Relaxed point defects in Cu2ZnIn2S5 (Cm)

Each is one defect in a periodic cell, named by the atoms that it adds and removes. Nearby atoms may have rearranged, and its site needn't be the most stable one. Unless it was free, the lattice is the bulk crystal's, which may come from another functional.

Ni in place of one In atom (Cu10In9NiS25Zn5, charge -1, atomic moments summing to 1.8 μB), loosely relaxed in r2SCAN:
50
Lattice="-1.4808 -7.8206 5.2722 -8.6525 1.9552 -5.2724 2.9616 -3.9103 -10.5444" pbc="T T T"
In -4.624 -3.898 -12.673
In -0.775 -3.991 -11.54
S -3.101 -3.889 -10.672
S 0.81 -3.906 -9.634
Cu -3.419 -5.889 -9.513
Cu -3.425 -1.946 -9.478
S -5.592 -9.742 -8.853
S -5.621 -5.855 -8.834
S -5.634 -1.957 -8.821
Zn 0.44 -5.93 -8.43
S -1.853 -9.804 -7.74
S -1.881 -5.858 -7.738
S -1.877 -1.937 -7.733
In -6.099 -7.808 -7.369
In -6.128 -3.914 -7.359
In -6.125 -0.003 -7.342
S 1.764 -9.754 -6.51
S 1.732 -5.858 -6.509
In -2.249 -7.845 -6.249
In -2.261 -3.904 -6.224
S -4.563 -7.798 -5.376
S -4.582 -3.902 -5.378
S -4.568 -0.012 -5.354
Cu 1.474 -11.708 -5.291
Cu 1.481 -7.815 -5.293
Cu 1.467 -3.918 -5.284
S -0.663 -7.821 -4.357
S -0.669 -3.918 -4.342
Cu -4.873 -5.851 -4.137
Cu -4.883 -1.963 -4.116
S -7.141 -1.958 -3.575
S -7.102 -5.861 -3.518
Zn -1.046 -9.785 -3.091
Zn -1.093 -5.874 -3.057
Zn -1.144 -1.986 -3.036
S -3.35 -5.783 -2.411
S -3.406 -2.129 -2.335
In -7.495 -3.888 -2.009
S 0.263 -9.771 -1.195
S 0.246 -5.877 -1.175
S 0.237 -1.963 -1.181
In -3.732 -7.753 -0.97
Ni -3.762 -3.987 -1.024
S -5.853 -3.855 -0.143
Cu -0.02 -7.828 0.035
Cu -0.133 -3.923 0.035
S -2.321 -3.887 0.751
S -2.176 -7.845 0.953
Cu -6.334 -5.787 1.008
Zn -2.483 -5.786 2.103

Ni in place of one In atom (Cu10In9NiS25Zn5, charge +1, atomic moments summing to 3.6 μB), relaxed in r2SCAN:
50
Lattice="-1.4808 -7.8206 5.2722 -8.6525 1.9552 -5.2724 2.9616 -3.9103 -10.5444" pbc="T T T"
In -4.599 -3.903 -12.659
In -0.773 -3.998 -11.545
S -3.089 -3.907 -10.666
S 0.801 -3.899 -9.628
Cu -3.387 -5.927 -9.541
Cu -3.42 -1.953 -9.475
S -5.601 -9.744 -8.844
S -5.593 -5.881 -8.847
S -5.627 -1.969 -8.828
Zn 0.412 -5.922 -8.447
S -1.861 -9.803 -7.733
S -1.879 -5.865 -7.744
S -1.887 -1.907 -7.73
In -6.098 -3.929 -7.372
In -6.067 -7.811 -7.342
In -6.111 -0.027 -7.343
S 1.755 -9.746 -6.495
S 1.728 -5.865 -6.525
In -2.268 -3.893 -6.251
In -2.25 -7.837 -6.239
S -4.579 -3.916 -5.378
Cu 1.466 -11.704 -5.292
S -4.554 -7.793 -5.345
Cu 1.476 -7.8 -5.292
Cu 1.476 -3.927 -5.3
S -4.577 -0.019 -5.348
S -0.675 -3.914 -4.361
S -0.68 -7.786 -4.331
Cu -4.855 -5.85 -4.114
Cu -4.886 -1.969 -4.136
S -7.134 -1.97 -3.562
S -7.098 -5.885 -3.524
Zn -1.069 -9.765 -3.094
Zn -1.142 -5.828 -3.053
Zn -1.137 -1.989 -3.075
S -3.407 -2.138 -2.379
S -3.406 -5.665 -2.336
In -7.508 -3.921 -2.037
S 0.267 -9.779 -1.198
S 0.25 -5.881 -1.19
S 0.227 -1.954 -1.19
In -3.745 -7.723 -0.975
Ni -3.76 -3.885 -0.946
S -5.858 -3.931 -0.16
Cu -0.011 -7.828 0.015
Cu -0.094 -3.918 0.019
S -2.276 -3.92 0.767
S -2.174 -7.843 0.938
Cu -6.349 -5.814 1.033
Zn -2.514 -5.825 2.118

Ni in place of one In atom (Cu10In9NiS25Zn5, charge -3), loosely relaxed in r2SCAN:
50
Lattice="-1.4808 -7.8206 5.2722 -8.6525 1.9552 -5.2724 2.9616 -3.9103 -10.5444" pbc="T T T"
In -4.603 -3.964 -12.613
In -0.746 -4.104 -11.566
S -3.065 -3.912 -10.634
Cu -7.16 -5.874 -10.542
Cu 2.905 -3.958 -10.522
S 0.763 -3.917 -9.586
Cu -3.327 -5.981 -9.541
Cu -3.366 -1.963 -9.383
S -5.63 -1.952 -8.852
S -5.634 -9.816 -8.814
S -5.565 -5.888 -8.85
Zn 0.452 -6.018 -8.461
S -1.862 -9.847 -7.705
S -1.863 -5.84 -7.718
S -1.911 -1.739 -7.616
In -6.132 -7.839 -7.409
In -6.14 -3.921 -7.411
In -6.106 -0.01 -7.328
S 1.732 -5.885 -6.508
S 1.77 -9.807 -6.415
In -2.264 -7.843 -6.263
In -2.253 -3.777 -6.283
S -4.595 -7.851 -5.428
S -4.598 -3.889 -5.449
Cu 1.48 -3.912 -5.329
S -4.609 -0.08 -5.324
S -0.66 -7.829 -4.385
S -0.644 -3.89 -4.388
Cu -4.948 -5.875 -4.311
Cu -4.847 -2.046 -4.031
S -7.121 -5.879 -3.534
S -7.12 -2.013 -3.523
Zn -1.179 -9.748 -3.07
Zn -1.117 -5.852 -3.109
Zn -1.199 -2.006 -3.032
S -3.36 -5.665 -2.681
S -3.392 -2.274 -2.266
In -7.473 -3.948 -1.926
S 0.243 -9.755 -1.227
S 0.231 -5.884 -1.212
S 0.235 -2 -1.19
Ni -3.72 -4.373 -0.905
In -3.845 -6.976 -0.653
S -5.797 -3.984 -0.152
Cu -0.058 -7.83 0.04
Cu -0.095 -3.951 0.051
S -2.279 -4.003 0.789
S -2.176 -7.839 1
Cu -6.387 -5.849 1.055
Zn -2.436 -5.81 2.206

Ni in place of one In atom (Cu10In9NiS25Zn5, charge -2, atomic moments summing to 1 μB), loosely relaxed in r2SCAN:
50
Lattice="-1.4808 -7.8206 5.2722 -8.6525 1.9552 -5.2724 2.9616 -3.9103 -10.5444" pbc="T T T"
In -4.61 -3.918 -12.656
In -0.756 -4.03 -11.568
S -3.081 -3.905 -10.66
Cu -7.168 -5.869 -10.55
S 0.811 -3.922 -9.628
Cu -3.38 -5.941 -9.539
Cu -3.417 -1.953 -9.478
S -5.577 -9.764 -8.836
S -5.589 -5.868 -8.835
S -5.631 -1.947 -8.816
Zn 0.461 -5.951 -8.412
S -1.85 -9.803 -7.734
S -1.872 -5.861 -7.734
S -1.874 -1.933 -7.724
In -6.093 -7.82 -7.372
In -6.131 -3.918 -7.37
In -6.125 0.023 -7.344
S 1.791 -9.778 -6.472
S 1.745 -5.858 -6.481
In -2.245 -7.851 -6.252
In -2.27 -3.905 -6.226
S -4.562 -7.8 -5.376
S -4.594 -3.9 -5.388
S -4.566 -0.001 -5.378
Cu 1.465 -3.91 -5.276
Cu -8.649 1.952 -5.275
S -0.67 -7.809 -4.346
S -0.674 -3.914 -4.344
Cu -4.867 -5.852 -4.138
Cu -4.902 -1.953 -4.148
S -7.15 -1.965 -3.572
S -7.105 -5.849 -3.534
Zn -1.05 -9.792 -3.101
Zn -1.159 -5.856 -3.041
Zn -1.179 -1.976 -3.044
S -3.395 -5.701 -2.383
S -3.428 -2.123 -2.388
In -7.457 -3.891 -1.976
S 0.263 -9.767 -1.203
S 0.239 -5.872 -1.191
S 0.231 -1.974 -1.194
In -3.722 -7.684 -0.994
Ni -3.647 -3.912 -1.002
S -5.776 -3.894 -0.187
Cu -0.029 -7.824 0.034
Cu -0.154 -3.928 0.03
S -2.312 -3.916 0.823
S -2.178 -7.84 0.951
Cu -6.318 -5.781 1
Zn -2.461 -5.791 2.149

Ni in place of one In atom (Cu10In9NiS25Zn5, atomic moments summing to 2.7 μB), loosely relaxed in r2SCAN:
50
Lattice="-1.4808 -7.8206 5.2722 -8.6525 1.9552 -5.2724 2.9616 -3.9103 -10.5444" pbc="T T T"
In -4.624 -3.897 -12.66
In -0.766 -4.003 -11.547
S -3.087 -3.905 -10.674
S 0.804 -3.903 -9.63
Cu -3.389 -5.926 -9.543
Cu -3.421 -1.951 -9.477
S -5.596 -5.877 -8.854
S -5.603 -9.744 -8.849
S -5.631 -1.967 -8.834
Zn 0.438 -5.927 -8.432
S -1.854 -9.804 -7.737
S -1.873 -5.864 -7.747
S -1.882 -1.908 -7.73
In -6.095 -7.807 -7.355
In -6.117 -3.926 -7.382
In -6.129 -0.024 -7.353
S 1.747 -9.756 -6.486
S 1.728 -5.866 -6.51
In -2.245 -7.838 -6.237
In -2.267 -3.895 -6.246
S -4.558 -7.791 -5.358
S -4.584 -3.915 -5.384
S -4.58 -0.018 -5.355
Cu 1.463 -11.713 -5.285
Cu 1.471 -7.808 -5.284
Cu 1.475 -3.92 -5.294
S -0.67 -3.918 -4.368
S -0.678 -7.792 -4.332
Cu -4.859 -5.851 -4.113
Cu -4.889 -1.967 -4.135
S -7.135 -1.97 -3.558
S -7.102 -5.881 -3.527
Zn -1.051 -9.771 -3.086
Zn -1.132 -5.828 -3.051
Zn -1.122 -1.993 -3.073
S -3.4 -2.144 -2.382
S -3.404 -5.662 -2.336
In -7.536 -3.922 -2.034
S 0.265 -9.766 -1.193
S 0.25 -5.876 -1.194
S 0.227 -1.959 -1.192
In -3.741 -7.719 -0.972
Ni -3.753 -3.885 -0.934
S -5.864 -3.929 -0.173
Cu -0.013 -7.818 0.027
Cu -0.09 -3.92 0.027
S -2.263 -3.919 0.773
S -2.169 -7.845 0.935
Cu -6.351 -5.81 1.03
Zn -2.491 -5.825 2.125
